Relaxed crystal structures

DyGaO3 (Pnma), relaxed in HSE06:
{"group": "Pnma", "cell": {"a": 5.529, "b": 7.536, "c": 5.246}, "sites": [["Dy", "4c", 0.0676, 0.25, 0.4814], ["Ga", "4a", 0, 0, 0], ["O", "4c", 0.4644, 0.25, 0.6068], ["O", "8d", 0.1968, 0.555, 0.6956]]}

Dy2O3 (C2/m), relaxed in HSE06:
{"group": "C2/m", "cell": {"a": 13.935, "b": 3.482, "c": 8.595, "beta": 100.22}, "sites": [["Dy", "4i", 0.6352, 0, 0.4874], ["Dy", "4i", 0.691, 0, 0.1373], ["Dy", "4i", 0.9674, 0, 0.1865], ["O", "4i", 0.1278, 0, 0.2821], ["O", "4i", 0.8252, 0, 0.03], ["O", "4i", 0.7935, 0, 0.377], ["O", "4i", 0.4711, 0, 0.3433], ["O", "2b", 0, 0.5, 0]]}

Ba3Dy2O6 (R-3c), relaxed in HSE06:
{"group": "R-3c", "cell": {"a": 10.591, "c": 12.142}, "sites": [["Ba", "18e", 0.3533, 0, 0.25], ["Dy", "6a", 0, 0, 0.25], ["Dy", "6b", 0, 0, 0], ["O", "36f", 0.1708, 0.0205, 0.1215]]}

Sr3Dy2O6 (R-3c), relaxed in HSE06:
{"group": "R-3c", "cell": {"a": 10.096, "c": 11.946}, "sites": [["Sr", "18e", 0.3543, 0, 0.25], ["Dy", "6a", 0, 0, 0.25], ["Dy", "6b", 0, 0, 0], ["O", "36f", 0.1785, 0.0204, 0.1206]]}

SrDy2O4 (Pnma), relaxed in HSE06:
{"group": "Pnma", "cell": {"a": 10.082, "b": 3.404, "c": 11.91}, "sites": [["Sr", "4c", 0.7532, 0.25, 0.6491], ["Dy", "4c", 0.4226, 0.25, 0.1105], ["Dy", "4c", 0.4237, 0.25, 0.6123], ["O", "4c", 0.211, 0.25, 0.1742], ["O", "4c", 0.1249, 0.25, 0.4796], ["O", "4c", 0.5152, 0.25, 0.7839], ["O", "4c", 0.425, 0.25, 0.4228]]}

Ba6Dy3GaO12 (P2/c), relaxed in HSE06:
{"group": "P2/c", "cell": {"a": 7.215, "b": 10.458, "c": 11.792, "beta": 123.31}, "sites": [["Ba", "2e", 0, 0.3551, 0.25], ["Ba", "4g", 0.5437, 0.8269, 0.428], ["Ba", "2f", 0.5, 0.1387, 0.25], ["Ba", "4g", 0.0383, 0.3134, 0.9321], ["Ga", "2a", 0, 0, 0], ["Dy", "2e", 0, -0.0004, 0.25], ["Dy", "2b", 0.5, 0.5, 0], ["Dy", "2f", 0.5, 0.5029, 0.25], ["O", "4g", 0.017, 0.1533, 0.117], ["O", "4g", 0.2201, 0.9136, 0.1826], ["O", "4g", 0.7532, 0.9339, 0.0305], ["O", "4g", 0.5472, 0.6618, 0.6379], ["O", "4g", 0.7228, 0.3949, 0.6961], ["O", "4g", 0.2381, 0.4347, 0.5325]]}

Sr9Dy4Ga2O18 (P-3c1), relaxed in HSE06:
{"group": "P-3c1", "cell": {"a": 9.904, "c": 11.468}, "sites": [["Sr", "6f", 0.3644, 0, 0.25], ["Sr", "12g", 0.0316, 0.343, 0.5869], ["Dy", "2a", 0, 0, 0.25], ["Dy", "2b", 0, 0, 0], ["Dy", "4d", "1/3", "2/3", 0.914], ["Ga", "4d", "1/3", "2/3", 0.665], ["O", "12g", 0.1916, 0.0407, 0.1204], ["O", "12g", 0.8384, 0.3506, 0.446], ["O", "12g", 0.5006, 0.6773, 0.7733]]}

Ba9Dy4Ga2O18 (P-3c1), relaxed in HSE06:
{"group": "P-3c1", "cell": {"a": 10.411, "c": 11.681}, "sites": [["Ba", "6f", 0.363, 0, 0.25], ["Ba", "12g", 0.0312, 0.3416, 0.5863], ["Dy", "2a", 0, 0, 0.25], ["Dy", "2b", 0, 0, 0], ["Dy", "4d", "1/3", "2/3", 0.9136], ["Ga", "4d", "1/3", "2/3", 0.6644], ["O", "12g", 0.1802, 0.0337, 0.1212], ["O", "12g", 0.8301, 0.3495, 0.4478], ["O", "12g", 0.4943, 0.6791, 0.7741]]}

KDyO2 (R-3m), relaxed in HSE06:
{"group": "R-3m", "cell": {"a": 3.456, "c": 18.619}, "sites": [["K", "3a", 0, 0, 0], ["Dy", "3b", 0, 0, 0.5], ["O", "6c", 0, 0, 0.2284]]}

Ba9Dy4Ga2O18 (P-3), relaxed in HSE06:
{"group": "P-3", "cell": {"a": 10.408, "c": 11.686}, "sites": [["Ba", "6g", 0.3644, 0.0079, 0.2526], ["Ba", "6g", 0.03, 0.3329, 0.5794], ["Ba", "6g", 0.6989, 0.6739, 0.916], ["Ga", "1a", 0, 0, 0], ["Ga", "1b", 0, 0, 0.5], ["Dy", "2c", 0, 0, 0.2509], ["Ga", "2d", "1/3", "2/3", 0.6681], ["Dy", "2d", "1/3", "2/3", 0.1688], ["Dy", "2d", "1/3", "2/3", 0.4264], ["Dy", "2d", "1/3", "2/3", 0.9107], ["O", "6g", 0.165, 0.0207, 0.1109], ["O", "6g", 0.9915, 0.8407, 0.6111], ["O", "6g", 0.4989, 0.6865, 0.776], ["O", "6g", 0.1677, 0.6464, 0.5608], ["O", "6g", 0.3065, 0.4901, 0.2937], ["O", "6g", 0.349, 0.838, 0.0442]]}

Ba9Dy4Ga2O18 (Fmmm), relaxed in HSE06:
{"group": "Fmmm", "cell": {"a": 17.936, "b": 5.973, "c": 21.478}, "sites": [["Ba", "4b", 0, 0, 0.5], ["Ba", "8g", 0.1621, 0, 0], ["Ba", "8i", 0, 0, 0.3174], ["Ba", "16n", 0.341, 0, 0.3176], ["Ga", "8i", 0, 0, 0.1042], ["Dy", "16n", 0.336, 0, 0.1018], ["O", "32p", 0.0769, 0.2345, 0.0864], ["O", "16j", 0.25, 0.25, 0.0808], ["O", "8i", 0, 0, 0.193], ["O", "16n", 0.3387, 0, 0.199]]}

Sr18Dy7Ga5O36 (P-3), relaxed in HSE06:
{"group": "P-3", "cell": {"a": 9.84, "c": 11.375}, "sites": [["Sr", "6g", 0.3662, 0.0008, 0.2537], ["Sr", "6g", 0.0321, 0.3334, 0.5834], ["Sr", "6g", 0.6909, 0.658, 0.9132], ["Dy", "1a", 0, 0, 0], ["Ga", "1b", 0, 0, 0.5], ["Dy", "2c", 0, 0, 0.2575], ["Ga", "2d", "1/3", "2/3", 0.6653], ["Ga", "2d", "1/3", "2/3", 0.1659], ["Dy", "2d", "1/3", "2/3", 0.4157], ["Dy", "2d", "1/3", "2/3", 0.9147], ["O", "6g", 0.1885, 0.0327, 0.1231], ["O", "6g", 0.9766, 0.8242, 0.6069], ["O", "6g", 0.5026, 0.6787, 0.7742], ["O", "6g", 0.1604, 0.6487, 0.5549], ["O", "6g", 0.3121, 0.4927, 0.2754], ["O", "6g", 0.3543, 0.8406, 0.0556]]}

Ba18Dy7Ga5O36 (P-3), relaxed in HSE06:
{"group": "P-3", "cell": {"a": 10.363, "c": 11.579}, "sites": [["Ba", "6g", 0.3645, 0.0005, 0.2537], ["Ba", "6g", 0.0311, 0.3334, 0.5838], ["Ba", "6g", 0.691, 0.6593, 0.914], ["Dy", "1a", 0, 0, 0], ["Ga", "1b", 0, 0, 0.5], ["Dy", "2c", 0, 0, 0.2581], ["Ga", "2d", "1/3", "2/3", 0.6651], ["Ga", "2d", "1/3", "2/3", 0.1655], ["Dy", "2d", "1/3", "2/3", 0.4154], ["Dy", "2d", "1/3", "2/3", 0.9146], ["O", "6g", 0.1778, 0.0278, 0.1243], ["O", "6g", 0.98, 0.8337, 0.6076], ["O", "6g", 0.4953, 0.6791, 0.7756], ["O", "6g", 0.1696, 0.6511, 0.5536], ["O", "6g", 0.3149, 0.5017, 0.276], ["O", "6g", 0.352, 0.8318, 0.0542]]}

Ba18Dy7Ga5O36 (Amm2), relaxed in HSE06:
{"group": "Amm2", "cell": {"a": 17.773, "b": 5.922, "c": 21.443}, "sites": [["Ga", "2a", 0, 0, 0.104], ["Ga", "4c", 0.3319, 0, 0.106], ["Dy", "2b", 0.5, 0, 0.6006], ["Dy", "4c", 0.1658, 0, 0.5997], ["Dy", "2a", 0, 0, 0.8994], ["Dy", "4c", 0.3292, 0, 0.8997], ["Ga", "4c", 0.1645, 0, 0.3943], ["Dy", "2b", 0.5, 0, 0.3987], ["Ba", "2a", 0, 0, 0.4985], ["Ba", "4c", 0.3297, 0, 0.5002], ["Ba", "2b", 0.5, 0, 0.002], ["Ba", "4c", 0.1657, 0, 0.0002], ["Ba", "2a", 0, 0, 0.3154], ["Ba", "2a", 0, 0, 0.6801], ["Ba", "4c", 0.3242, 0, 0.3131], ["Ba", "4c", 0.3325, 0, 0.6801], ["Ba", "2b", 0.5, 0, 0.1806], ["Ba", "2b", 0.5, 0, 0.8134], ["Ba", "4c", 0.165, 0, 0.182], ["Ba", "4c", 0.1638, 0, 0.8183], ["O", "2a", 0, 0, 0.1921], ["O", "4c", 0.3271, 0, 0.194], ["O", "2b", 0.5, 0, 0.6973], ["O", "4c", 0.1645, 0, 0.6966], ["O", "2a", 0, 0, 0.8022], ["O", "4c", 0.3367, 0, 0.802], ["O", "4c", 0.1656, 0, 0.3056], ["O", "2b", 0.5, 0, 0.3004], ["O", "8f", 0.0779, 0.2346, 0.0845], ["O", "8f", 0.2535, 0.2339, 0.0855], ["O", "8f", 0.4105, 0.2357, 0.0896], ["O", "8f", 0.087, 0.2658, 0.9134], ["O", "8f", 0.2413, 0.2666, 0.9129], ["O", "8f", 0.4144, 0.2498, 0.9241]]}

Ba18Dy7Ga5O36 (P321), relaxed in HSE06:
{"group": "P321", "cell": {"a": 10.42, "c": 11.567}, "sites": [["Ba", "3e", 0.361, 0, 0], ["Ba", "3f", 0.645, 0, 0.5], ["Ba", "6g", 0.0305, 0.3425, 0.3397], ["Ba", "6g", 0.31, 0.3416, 0.8373], ["Dy", "1a", 0, 0, 0], ["Ga", "1b", 0, 0, 0.5], ["Dy", "2c", 0, 0, 0.2593], ["Ga", "2d", "1/3", "2/3", 0.4162], ["Ga", "2d", "1/3", "2/3", 0.915], ["Dy", "2d", "1/3", "2/3", 0.1653], ["Dy", "2d", "1/3", "2/3", 0.6643], ["O", "6g", 0.1804, 0.0364, 0.8684], ["O", "6g", 0.8222, 0.9446, 0.6136], ["O", "6g", 0.4912, 0.6747, 0.5248], ["O", "6g", 0.1714, 0.6568, 0.3029], ["O", "6g", 0.3223, 0.5058, 0.0248], ["O", "6g", 0.3491, 0.8301, 0.8035]]}
